Relaxed surfaces of AlGaAs2O8 (P-31m)

Miller indices refer to the conventional cell with roughly a = 9.3 Å, c = 4.4 Å. A slab's termination, or an adsorbate's site, needn't be the most stable one. Unless it was free, the lattice is the bulk crystal's, which may come from another functional.

A (20-21) slab (12 Al, 24 As, 12 Ga and 96 O atoms), relaxed in r2SCAN+rVV10:
144
Lattice="9.4637 0 0 4.7319 11.8102 0 0 0 25.1085" pbc="T T F"
O 8.429 11.567 6.947
O 6.245 5.566 6.951
O 10.859 5.68 7.018
O 13.321 11.572 7.004
O 5.759 8.252 7.236
O 7.906 2.199 7.324
O 3.079 2.267 7.269
O 10.372 8.259 7.302
As 7.211 0.683 7.716
O 3.929 4.756 7.676
Al 5.036 6.738 7.664
O 11.065 10.825 7.689
As 2.533 0.721 7.751
O 8.657 4.655 7.836
As 9.752 6.779 7.827
O 6.252 10.863 7.755
O 5.585 1.279 8.088
O 3.282 7.107 8.135
O 8.088 7.067 8.053
O 0.841 1.322 8.179
Ga 4.555 2.993 8.209
Ga 11.841 9.058 8.202
Al 9.28 2.986 8.253
Ga 6.979 9.041 8.253
As 7.133 5.361 8.381
As 2.539 5.454 8.415
Al 9.472 11.375 8.432
As 4.753 11.37 8.532
O 6.377 3.771 8.899
O 1.622 3.874 8.888
O 4.032 9.741 8.853
O 8.716 9.694 8.885
O 3.214 0.413 9.334
O 7.959 0.391 9.307
O 5.717 6.265 9.279
O 10.34 6.328 9.384
O 10.976 8.749 9.949
O 3.841 2.882 9.961
O 8.631 2.853 9.973
O 6.29 8.762 10.022
O 3.094 5.318 10.178
O 7.875 5.266 10.231
O 5.457 11.249 10.2
O 10.188 11.17 10.218
As 9.442 9.589 10.533
As 7.038 3.648 10.59
As 2.366 3.672 10.583
Al 4.727 9.574 10.612
O 6.282 2.026 10.795
O 1.492 2.06 10.773
O 3.857 7.909 10.802
O 8.633 7.907 10.826
Ga 4.78 6.13 11.003
Ga 2.361 0.227 11.082
Ga 7.085 0.223 11.08
Al 9.426 6.107 11.075
O 5.586 4.345 11.322
O 10.261 4.351 11.295
O 12.608 10.214 11.331
O 7.952 10.205 11.36
As 11.86 8.614 11.544
Al 4.717 2.708 11.581
As 9.451 2.66 11.614
As 7.059 8.623 11.606
O 8.752 1.041 11.841
O 4.019 0.993 11.89
O 6.451 6.925 11.875
O 11.073 6.929 11.854
O 3.132 3.498 12.199
O 7.939 3.498 12.199
O 10.269 9.346 12.208
O 5.578 9.353 12.28
O 3.886 5.954 12.828
O 8.659 5.96 12.9
O 6.332 11.808 12.909
O 10.988 11.809 12.91
O 10.177 2.503 13.219
O 12.476 8.382 13.234
O 5.444 2.456 13.267
O 7.855 8.378 13.254
As 4.744 0.837 13.495
Al 9.478 0.788 13.527
As 11.869 6.684 13.502
As 7.068 6.693 13.565
O 10.976 5.102 13.749
O 6.32 5.093 13.778
O 8.667 10.955 13.814
O 13.341 10.962 13.787
Ga 2.371 3.27 14.026
Ga 7.11 3.273 14.029
Al 9.502 9.2 14.033
Ga 4.683 9.176 14.106
O 3.24 1.436 14.335
O 7.914 1.47 14.313
O 5.607 7.397 14.307
O 10.294 7.399 14.283
Al 4.737 5.733 14.497
As 7.098 11.634 14.526
As 11.889 11.658 14.519
As 9.485 5.718 14.576
O 4.007 4.058 14.909
O 8.74 4.137 14.891
O 6.37 9.989 14.931
O 11.053 10.04 14.878
O 0.891 0.614 15.148
O 5.564 0.643 15.135
O 3.174 6.544 15.086
O 7.952 6.558 15.16
O 8.587 8.978 15.725
O 1.518 3.084 15.775
O 6.237 3.106 15.802
O 3.747 9.042 15.83
O 10.212 5.612 16.224
O 7.841 11.432 16.22
O 12.551 11.535 16.21
O 5.432 5.565 16.256
As 4.71 3.937 16.577
Al 9.456 3.932 16.677
As 6.925 9.853 16.693
As 11.794 9.946 16.727
Al 4.915 0.51 16.855
Ga 9.641 0.503 16.9
O 3.891 2.175 16.93
Ga 7.086 6.248 16.906
Ga 11.949 6.266 16.856
O 8.611 2.218 17.021
O 6.181 8.2 16.973
O 10.84 8.239 17.056
As 9.175 8.528 17.282
O 10.27 10.652 17.272
As 2.199 2.776 17.358
As 6.984 2.814 17.393
O 3.212 4.443 17.354
O 7.863 4.481 17.419
Al 4.428 8.568 17.445
O 5.535 10.55 17.433
O 1.653 1.229 17.84
O 6.29 1.297 17.785
O 8.556 7.048 17.806
O 3.704 7.054 17.873
O 5.607 3.735 18.104
O 8.069 9.626 18.091
O 10.498 3.74 18.162
O 12.682 9.74 18.157

A (10-11) slab (9 Al, 18 As, 9 Ga and 72 O atoms), relaxed in r2SCAN+rVV10 with the first 42 atoms held:
108
Lattice="9.4637 0 0 4.7319 9.2331 0 0 0 25.7482" pbc="T T F"
O 3.87 1.225 10.744
O 8.655 1.236 10.748
Ga 7.098 7.553 10.987
Ga 11.83 7.553 10.987
O 5.594 4.649 11.23
O 10.272 4.638 11.226
O 1.513 0.146 11.298
O 6.31 0.124 11.315
As 2.398 1.708 11.625
As 7.066 1.708 11.625
O 3.026 3.402 11.883
O 7.847 3.395 11.87
O 8.748 8.032 12.003
O 13.48 8.108 11.963
Al 4.732 0.512 12.245
As 9.464 0.479 12.262
O 5.594 2.15 12.526
O 10.272 2.152 12.515
O 6.31 6.783 12.651
O 10.977 6.756 12.659
Ga 4.732 3.916 12.874
Al 9.464 3.916 12.874
O 3.154 1.049 13.097
O 7.951 1.076 13.09
O 3.87 5.682 13.222
O 8.655 5.679 13.233
Al 4.732 7.32 13.503
As 9.464 7.352 13.486
O 5.448 9.032 13.746
O 10.18 8.957 13.785
O 6.438 4.43 13.865
O 11.081 4.436 13.878
As 7.066 6.124 14.124
As 11.862 6.124 14.124
O 12.618 7.707 14.433
O 3.87 3.183 14.518
O 8.655 3.193 14.523
O 7.951 7.685 14.45
Ga 2.366 0.278 14.761
Ga 7.098 0.278 14.761
O 5.594 6.607 15.004
O 10.272 6.596 15
O 13.228 8.606 6.732
O 8.249 8.642 6.946
O 6.015 7.422 7.187
O 10.914 8.004 7.171
As 4.426 7.511 7.83
As 7.14 0.01 7.887
As 2.569 0.296 8.023
O 3.289 1.806 8.011
O 7.908 1.532 8.052
O 4.023 5.923 8.058
O 8.809 6.158 8.135
Al 9.483 7.976 8.246
O 0.93 0.639 8.301
Ga 6.977 6.388 8.341
O 5.579 0.453 8.709
O 6.306 4.681 8.83
O 10.959 4.691 8.853
Al 9.346 1.925 9.149
Ga 4.664 2.035 9.245
O 12.788 8.281 9.154
O 7.857 8.366 9.306
O 8.658 3.723 9.395
O 3.898 3.768 9.472
As 9.569 5.425 9.626
Al 4.715 5.405 9.711
O 5.737 6.962 9.787
O 10.255 7.073 9.861
O 1.628 2.457 10.116
O 6.443 2.475 10.098
As 2.381 4.167 10.314
As 7.086 4.15 10.343
O 7.995 5.745 10.564
O 3.151 5.782 10.63
O 1.494 2.102 15.154
O 6.292 2.07 15.24
As 7.069 3.694 15.405
As 2.435 3.712 15.458
O 3.041 5.409 15.639
O 7.845 5.359 15.64
O 3.94 0.704 15.908
O 8.526 0.859 15.938
Al 4.621 2.46 16.118
As 9.512 2.469 16.157
O 10.227 4.142 16.346
O 5.596 4.103 16.364
O 6.221 8.756 16.417
O 11.006 8.781 16.418
Al 9.552 5.918 16.525
Ga 4.96 5.903 16.633
O 7.909 3.147 16.942
O 3.171 3.182 16.894
O 8.625 7.456 17.037
O 3.864 7.386 17.248
As 9.337 9.17 17.429
Ga 7.133 1.5 17.481
Al 0.051 0.033 17.559
O 10.97 6.254 17.615
O 5.319 1.628 17.689
O 9.926 1.8 17.663
O 6.45 6.273 17.742
As 11.697 7.787 17.768
As 6.913 7.929 17.843
O 7.892 0.122 18.406
O 3.227 0.022 18.471
O 10.36 8.451 18.739
O 5.677 8.476 18.875

A (11-21) slab (12 Al, 24 As, 12 Ga and 96 O atoms), relaxed in r2SCAN+rVV10 with the first 54 atoms held:
144
Lattice="10.375 0 0 -2.5739 10.0506 0 0 0 27.2099" pbc="T T F"
O 7.387 2.903 11.755
O 5.328 4.58 11.824
O 3.115 6.298 11.824
O 0.979 7.876 11.755
O 9.612 1.313 11.853
O -1.113 9.637 11.853
Al 7.761 1.088 12.024
As 5.632 2.741 12.024
Ga 8.633 4.439 12.024
As 1.258 6.136 12.024
Al -0.871 7.789 12.024
Ga 2.158 9.464 12.024
O 3.775 2.579 12.224
O 1.562 4.297 12.224
O 7.653 7.564 12.194
O 5.429 9.29 12.194
O 5.911 1.001 12.292
O -0.496 5.974 12.292
O 5.239 6.749 13.295
O 3.496 0.231 13.424
O 1.373 1.769 13.365
O -0.644 3.444 13.424
O 7.387 5.198 13.385
O 3.203 8.445 13.385
As 9.89 1.634 13.584
Al 2.574 3.316 13.605
As 5.632 4.999 13.626
As 3.445 6.696 13.626
Ga 6.474 8.341 13.605
As -0.871 9.987 13.584
O 8.136 1.434 13.825
O 5.791 3.188 13.785
O 3.775 4.863 13.845
O 1.651 6.401 13.785
O -0.63 8.237 13.825
O 7.71 9.934 13.915
O 5.644 0.658 14.918
O -0.763 5.631 14.918
O 3.585 2.336 14.986
O 1.373 4.053 14.986
O 7.52 7.392 15.016
O 5.296 9.119 15.016
As 3.89 0.496 15.186
Ga 6.89 2.194 15.186
As -0.485 3.891 15.186
Al 7.761 5.544 15.186
Ga 0.416 7.219 15.186
Al 3.445 8.894 15.186
O 2.032 0.335 15.386
O -0.18 2.052 15.386
O 5.911 5.319 15.357
O 3.687 7.046 15.357
O 8.136 3.729 15.454
O 1.594 8.807 15.454
O 0.754 0.971 6.559
O 9.393 2.852 6.933
O 0.432 9.807 6.933
O 7.212 9.291 7.127
O 7.789 0.779 7.332
As 9.492 1.206 7.28
O -1.178 7.739 7.332
As -1.186 9.494 7.28
Al 6.428 8.281 8.216
O 8.863 5.132 8.415
O 2.773 9.859 8.415
O 3.49 1.854 8.638
O 0.93 3.841 8.638
Al 3.491 0.063 8.677
Al -0.805 3.397 8.677
O 7.063 6.764 8.747
O 4.8 8.521 8.747
Ga 6.703 1.326 8.768
Ga -0.379 6.823 8.768
O 7.562 3.135 8.885
O 1.161 8.104 8.885
O 9.814 1.479 9.008
O 5.49 4.831 8.994
As 7.169 4.821 8.995
O 3.318 6.517 8.994
As 2.891 8.141 8.995
O -1.002 9.874 9.008
O 6.907 8.899 9.977
O 3.134 4.038 10.139
O 7.536 0.562 10.251
As 3.527 2.184 10.313
O 5.325 2.46 10.264
As 1.241 3.959 10.313
Al 4.27 5.502 10.326
O 1.062 5.769 10.264
O -1.326 7.44 10.251
Ga 0.526 0.678 10.446
As 7.326 7.147 10.547
As 5.106 8.87 10.547
O 3.746 0.376 10.594
O 1.694 2.183 10.644
O -0.565 3.723 10.594
O 7.53 5.364 10.672
O 5.485 7.067 10.747
O 3.329 8.625 10.672
O 7.93 1.243 16.504
O -0.763 7.99 16.504
O 7.439 9.584 16.469
O 5.666 2.948 16.639
O 3.485 4.491 16.61
O 1.45 6.221 16.639
Ga 4.757 6.128 16.717
As 7.767 7.782 16.746
As 5.611 9.454 16.746
As 3.904 2.695 16.791
As 1.643 4.451 16.791
Al 0.826 1.064 16.918
O 4.091 0.921 16.961
O -0.122 4.191 16.961
O 7.939 6.004 16.958
O 3.847 9.18 16.958
O 2.042 2.63 17.075
O 5.975 7.698 17.119
O 1.852 0.133 18.146
O -0.33 1.827 18.146
As 8.361 1.665 18.189
O 5.655 5.12 18.198
O 3.557 6.748 18.198
As -0.461 8.513 18.189
O 7.966 3.393 18.339
O 1.31 8.559 18.339
Ga 8.839 5.33 18.43
Ga 2.971 9.885 18.43
Al 6.073 3.231 18.51
Al 1.623 6.685 18.51
O 8.182 8.119 18.452
O 5.835 9.941 18.452
O 4.171 2.889 18.603
O 1.764 4.757 18.603
O 6.512 1.482 18.765
O -0.18 6.676 18.765
Ga 3.377 4.351 19.316
As 6.105 5.498 19.884
O 7.787 5.807 19.885
As 3.812 7.278 19.884
O 3.693 8.984 19.885
O 5.601 7.216 20.142
O 6.112 3.828 20.261
O 2.192 6.87 20.261
O 4.194 5.403 20.5

A (10-11) slab (15 Al, 30 As, 15 Ga and 120 O atoms), relaxed in r2SCAN+rVV10 with the first 70 atoms held:
180
Lattice="9.4637 0 0 4.7319 9.2331 0 0 0 33.2965" pbc="T T F"
O 3.154 1.049 13.097
O 7.951 1.076 13.09
O 3.87 5.682 13.222
O 8.655 5.679 13.233
Al 4.732 7.32 13.503
As 9.464 7.352 13.486
O 5.448 9.032 13.746
O 10.18 8.957 13.785
O 6.438 4.43 13.865
O 11.081 4.436 13.878
As 7.066 6.124 14.124
As 11.862 6.124 14.124
O 12.618 7.707 14.433
O 3.87 3.183 14.518
O 8.655 3.193 14.523
O 7.951 7.685 14.45
Ga 2.366 0.278 14.761
Ga 7.098 0.278 14.761
O 5.594 6.607 15.004
O 10.272 6.596 15
O 1.513 2.104 15.072
O 6.31 2.082 15.089
As 2.398 3.666 15.399
As 7.066 3.666 15.399
O 7.847 5.353 15.645
O 8.748 0.833 15.737
O 3.026 5.359 15.657
O 4.016 0.757 15.777
As 9.464 2.437 16.036
Al 4.732 2.47 16.019
O 5.594 4.108 16.301
O 10.272 4.11 16.289
O 6.31 8.741 16.425
O 10.977 8.714 16.433
Ga 4.732 5.874 16.648
Al 9.464 5.874 16.648
O 3.154 3.007 16.872
O 7.951 3.033 16.864
O 8.655 7.637 17.007
O 13.334 7.64 16.996
Al 9.464 0.045 17.277
As 4.732 0.077 17.26
O 10.18 1.757 17.52
O 5.448 1.682 17.559
O 6.438 6.388 17.639
O 11.081 6.394 17.652
As 7.066 8.081 17.898
As 11.862 8.081 17.898
O 3.219 0.41 18.224
O 7.886 0.432 18.207
O 3.87 5.141 18.292
O 8.655 5.151 18.297
Ga 2.366 2.236 18.535
Ga 7.098 2.236 18.535
O 10.977 4.062 18.846
O 5.594 8.564 18.778
O 10.272 8.554 18.774
O 6.31 4.04 18.863
As 7.066 5.624 19.173
As 11.862 5.624 19.173
O 7.847 7.311 19.419
O 12.489 7.317 19.431
O 8.748 2.791 19.512
O 4.016 2.715 19.551
Al 4.732 4.428 19.793
As 9.464 4.395 19.81
O 5.594 6.065 20.075
O 10.272 6.068 20.064
O 6.245 1.439 20.207
O 1.578 1.465 20.199
O 13.23 8.611 6.719
O 8.241 8.677 6.945
O 10.906 8.036 7.137
O 6.026 7.442 7.215
As 4.426 7.51 7.808
As 7.133 0.027 7.869
As 2.562 0.311 8.039
O 7.904 1.54 8.043
O 3.288 1.817 8.058
O 4.037 5.925 8.065
O 8.819 6.176 8.119
Al 9.481 7.996 8.227
O 0.923 0.663 8.305
Ga 6.997 6.446 8.409
O 5.577 0.455 8.712
O 6.33 4.707 8.834
O 10.973 4.713 8.837
O 12.782 8.285 9.134
Al 9.334 1.927 9.158
Ga 4.659 2.019 9.298
O 7.846 8.365 9.308
O 8.678 3.723 9.383
O 3.92 3.774 9.492
As 9.579 5.452 9.607
Al 4.753 5.411 9.72
O 5.746 6.979 9.831
O 10.272 7.096 9.828
O 1.627 2.491 10.137
O 6.451 2.483 10.101
As 2.39 4.194 10.295
As 7.121 4.155 10.334
O 8.016 5.76 10.546
O 3.178 5.795 10.622
O 3.841 1.207 10.8
O 8.641 1.21 10.752
Ga 11.869 7.569 10.878
Ga 7.07 7.607 11.068
O 5.651 4.661 11.236
O 10.288 4.698 11.212
O 6.317 0.126 11.295
O 1.493 0.179 11.273
As 7.06 1.709 11.632
As 2.38 1.76 11.657
O 3.039 3.435 11.88
O 7.887 3.397 11.854
O 13.512 8.098 11.925
O 8.755 8.025 11.993
Al 4.733 0.504 12.259
As 9.463 0.474 12.263
O 5.596 2.148 12.527
O 10.259 2.164 12.531
O 6.311 6.785 12.663
O 10.979 6.771 12.658
Ga 4.735 3.935 12.856
Al 9.482 3.945 12.857
Ga 4.714 7.808 20.448
Al 9.469 7.808 20.451
O 3.14 4.953 20.65
O 7.943 4.994 20.645
O 8.617 0.358 20.736
O 3.928 0.344 20.771
As 4.732 2.038 21.019
Al 9.471 2.002 21.038
O 5.433 3.651 21.328
O 10.142 3.735 21.32
O 6.422 8.328 21.444
O 11.063 8.339 21.453
As 2.36 0.796 21.647
As 7.154 0.772 21.648
O 3.227 2.358 21.987
O 7.909 2.366 21.985
O 3.873 7.067 22.07
O 8.622 7.07 22.145
Ga 7.089 4.115 22.235
Ga 2.33 4.212 22.383
O 0.893 1.3 22.514
O 5.56 1.312 22.495
O 10.94 6.017 22.712
O 6.282 5.972 22.832
As 7.048 7.608 22.993
As 11.891 7.609 23.027
O 3.119 0.038 23.185
O 7.786 0.072 23.165
O 3.918 4.609 23.471
O 8.503 4.757 23.487
Al 4.613 6.359 23.685
As 9.483 6.381 23.727
O 5.576 8.027 23.933
O 10.227 8.056 23.899
Al 4.825 0.614 24.034
O 10.938 3.423 23.982
O 6.273 3.467 23.954
Ga 9.709 0.606 24.155
O 7.891 7.053 24.528
O 12.629 7.084 24.456
O 3.89 2.138 24.57
O 8.601 2.063 24.776
Ga 7.1 5.361 24.938
As 4.592 3.833 24.99
O 6.247 0.932 25.119
Al 9.496 3.935 25.114
O 9.928 5.698 25.214
O 1.72 0.949 25.291
As 6.967 2.464 25.301
O 5.295 5.517 25.254
As 2.168 2.601 25.414
O 7.868 4.019 25.942
O 3.218 3.911 26.041
O 5.619 3.101 26.279
O 10.388 3.146 26.434
